Relaxed surfaces of MnCu3 (Pm-3m)

Miller indices refer to the conventional cell with roughly a = 3.7 Å. A slab's termination, or an adsorbate's site, needn't be the most stable one. Unless it was free, the lattice is the bulk crystal's, which may come from another functional.

A (111) slab (24 Cu and 8 Mn atoms), relaxed in r2SCAN:
32
Lattice="5.1584 0 0 0 9.0614 0 0 0 20.6414" pbc="T T F"
Mn 0 3.065 7.013
Mn 2.579 7.595 7.013
Cu 1.283 0.805 7.225
Cu 3.875 0.805 7.225
Cu 2.579 3.087 7.229
Cu 1.296 5.336 7.225
Cu 3.863 5.336 7.225
Cu 0 7.618 7.229
Cu 0 1.621 9.262
Mn 2.579 1.597 9.289
Cu 1.273 3.854 9.265
Cu 3.886 3.854 9.265
Mn 0 6.128 9.289
Cu 2.579 6.151 9.262
Cu 1.307 8.384 9.265
Cu 3.852 8.384 9.265
Mn 0 0.123 11.352
Cu 2.579 0.1 11.379
Cu 1.273 2.397 11.376
Cu 3.886 2.397 11.376
Cu 0 4.63 11.379
Mn 2.579 4.654 11.352
Cu 1.307 6.928 11.376
Cu 3.852 6.928 11.376
Cu 1.296 0.915 13.416
Cu 3.863 0.915 13.416
Cu 2.579 3.164 13.413
Cu 1.283 5.446 13.416
Cu 3.875 5.446 13.416
Cu 0 7.695 13.413
Mn 0 3.186 13.628
Mn 2.579 7.717 13.628

A (111) slab with F added as an adsorbate (48 Cu, 1 F and 16 Mn atoms, net moment 0.4 μB), relaxed in r2SCAN with the first 32 atoms held:
65
Lattice="-10.3167 0 0 -5.1584 -9.0614 0 0 0 20.6414" pbc="T T F"
Mn -10.317 -5.997 5.763
Mn -5.158 -5.997 5.763
Mn -7.738 -1.466 5.763
Mn -2.579 -1.466 5.763
Cu -14.192 -8.256 5.975
Cu -11.6 -8.256 5.975
Cu -9.033 -8.256 5.975
Cu -6.442 -8.256 5.975
Cu -12.896 -5.974 5.979
Cu -7.738 -5.974 5.979
Cu -11.612 -3.725 5.975
Cu -9.021 -3.725 5.975
Cu -6.454 -3.725 5.975
Cu -3.863 -3.725 5.975
Cu -10.317 -1.444 5.979
Cu -5.158 -1.444 5.979
Mn -12.896 -7.464 8.039
Mn -7.738 -7.464 8.039
Cu -10.317 -7.441 8.012
Cu -5.158 -7.441 8.012
Cu -11.589 -5.208 8.015
Cu -9.044 -5.208 8.015
Cu -6.431 -5.208 8.015
Cu -3.886 -5.208 8.015
Mn -10.317 -2.934 8.039
Cu -7.738 -2.91 8.012
Mn -5.158 -2.934 8.039
Cu -2.579 -2.91 8.012
Cu -9.01 -0.677 8.015
Cu -6.465 -0.677 8.015
Cu -3.852 -0.677 8.015
Cu -1.307 -0.677 8.015
Cu -12.899 -8.958 10.132
Cu -7.742 -8.96 10.131
Mn -10.32 -8.933 10.097
Mn -5.162 -8.933 10.102
Cu -11.595 -6.663 10.128
Cu -9.048 -6.664 10.125
Cu -10.32 -4.433 10.125
Mn -7.742 -4.402 10.1
Mn -2.582 -4.403 10.101
Cu -9.014 -2.128 10.124
Cu -6.468 -2.128 10.125
Cu -3.855 -2.13 10.127
Cu -1.309 -2.129 10.123
Cu -6.419 -6.656 10.155
Cu -3.904 -6.655 10.158
Cu -5.161 -4.45 10.167
Cu -7.76 -5.887 12.146
Cu -14.182 -8.161 12.161
Cu -6.464 -8.161 12.158
Cu -11.615 -8.147 12.162
Cu -9.03 -8.148 12.162
Cu -12.887 -5.885 12.151
Cu -11.599 -3.609 12.162
Cu -9.048 -3.609 12.161
Cu -6.46 -3.598 12.155
Cu -3.868 -3.599 12.158
Cu -10.322 -1.365 12.163
Cu -5.164 -1.354 12.158
Mn -10.322 -5.872 12.393
Mn -7.747 -1.342 12.392
Mn -2.581 -1.343 12.393
Mn -5.167 -5.869 12.552
F -5.201 -5.841 14.351
